Relaxed surfaces of Na6Se2O9 (Fm-3m)

Miller indices refer to the conventional cell with roughly a = 9.9 Å. A slab's termination, or an adsorbate's site, needn't be the most stable one. Unless it was free, the lattice is the bulk crystal's, which may come from another functional.

A (111) slab (12 Na, 18 O and 4 Se atoms), relaxed in r2SCAN:
34
Lattice="6.9833 0 0 -3.4916 6.0477 0 0 0 24.4713" pbc="T T F"
O 1.358 0.784 7.383
O 5.625 0.784 7.383
O 3.492 4.479 7.383
Se 0 0 7.894
Na -1.704 3.048 8.065
Na 1.704 3.048 8.065
Na 0 6 8.065
O 3.492 2.016 9.2
O 0 4.032 9.33
O 0 0 9.557
Na 0 2.096 10.7
Na -1.677 5 10.7
Na 1.677 5 10.7
Se 3.492 2.016 10.849
O 2.144 1.238 11.388
O 4.839 1.238 11.388
O 3.492 3.572 11.388
O 0 2.476 13.083
O -1.347 4.81 13.083
O 1.347 4.81 13.083
Se 0 4.032 13.622
Na 1.815 1.048 13.771
Na 5.168 1.048 13.771
Na 3.492 3.952 13.771
O 0 0 14.914
O 3.492 2.016 15.142
O 0 4.032 15.271
Na 3.492 0.048 16.406
Na 1.787 3 16.406
Na 5.196 3 16.406
Se 0 0 16.578
O 0 1.569 17.088
O -2.133 5.263 17.088
O 2.133 5.263 17.088

A (221) slab (42 Na, 63 O and 14 Se atoms), relaxed in r2SCAN:
119
Lattice="6.9833 0 0 0 20.9499 0 0 0 28.2446" pbc="T T F"
O 0 18.609 7.334
Na 1.687 17.125 7.896
Na 5.296 17.125 7.896
O 1.365 20.841 8.018
O 5.618 20.841 8.018
Se 0 19.959 8.289
O 0 15.671 8.357
Na 3.492 19.845 8.512
O 3.492 3.357 8.968
O 3.492 17.585 9.179
Na 1.711 1.84 9.312
Na 5.272 1.84 9.312
O 2.132 5.602 9.648
O 4.852 5.602 9.648
Se 3.492 4.71 9.913
O 0 19.452 9.87
Se 0 15.219 9.954
O 3.492 0.531 10.136
Na 0 4.63 10.094
Na 3.492 15.346 10.097
O 1.371 14.387 10.294
O 5.612 14.387 10.294
O 0 9.033 10.686
O 0 2.393 10.781
Na 1.808 18.099 10.824
Na 5.175 18.099 10.824
O 0 16.613 10.863
Na 1.792 7.56 10.952
Na 5.192 7.56 10.952
O 1.365 11.276 11.331
O 5.618 11.276 11.331
O 3.492 4.223 11.504
Na 0 0.17 11.584
Se 0 10.404 11.608
Se 3.492 0.054 11.715
Na 3.492 10.375 11.733
O 0 6.247 11.762
O 2.145 20.103 12.006
O 4.838 20.103 12.006
Na 1.674 2.933 12.367
Na 5.309 2.933 12.367
O 3.492 8.127 12.437
O 3.492 14.938 12.379
Na 1.627 13.377 12.478
Na 5.356 13.377 12.478
O 3.492 1.391 12.668
O 2.153 17.193 12.985
O 4.83 17.193 12.985
Na 3.492 5.908 13.198
O 0 9.959 13.212
Se 0 5.797 13.347
O 3.492 12.077 13.339
Se 3.492 16.287 13.321
Na 0 16.178 13.37
O 1.348 4.902 13.651
O 5.635 4.902 13.651
O 0 20.796 13.945
Na 1.821 8.71 14
Na 5.162 8.71 14
O 0 13.967 14.122
Na 1.821 19.223 14.245
Na 5.162 19.223 14.245
O 0 7.137 14.3
O 1.348 2.081 14.594
O 5.635 2.081 14.594
Se 0 1.186 14.898
Se 3.492 11.646 14.924
Na 0 11.755 14.874
O 3.492 15.856 14.906
Na 3.492 1.075 15.046
O 0 17.975 15.032
O 2.153 10.74 15.259
O 4.83 10.74 15.259
O 3.492 5.592 15.576
Na 1.627 14.557 15.767
Na 5.356 14.557 15.767
O 3.492 19.806 15.807
Na 1.674 4.051 15.878
Na 5.309 4.051 15.878
O 3.492 12.995 15.866
O 2.145 7.831 16.239
O 4.838 7.831 16.239
O 0 0.736 16.482
Se 3.492 6.93 16.53
Na 3.492 17.558 16.511
Se 0 17.53 16.637
O 3.492 2.76 16.741
Na 0 6.813 16.661
O 1.365 16.657 16.914
O 5.618 16.657 16.914
Na 1.792 20.373 17.293
Na 5.192 20.373 17.293
Na 1.808 9.834 17.421
Na 5.175 9.834 17.421
O 0 11.32 17.382
O 0 4.59 17.464
O 0 18.9 17.559
O 1.371 13.546 17.951
O 5.612 13.546 17.951
O 3.492 6.452 18.109
Na 3.492 12.587 18.147
Na 0 2.353 18.15
Se 3.492 2.274 18.331
Se 0 12.714 18.291
O 0 8.482 18.375
O 2.132 1.381 18.597
O 4.852 1.381 18.597
Na 1.711 5.143 18.932
Na 5.272 5.143 18.932
O 3.492 10.348 19.066
O 3.492 3.627 19.276
Na 3.492 8.089 19.733
O 0 12.262 19.888
Se 0 7.974 19.956
O 1.365 7.092 20.226
O 5.618 7.092 20.226
Na 1.687 10.808 20.348
Na 5.296 10.808 20.348
O 0 9.324 20.911
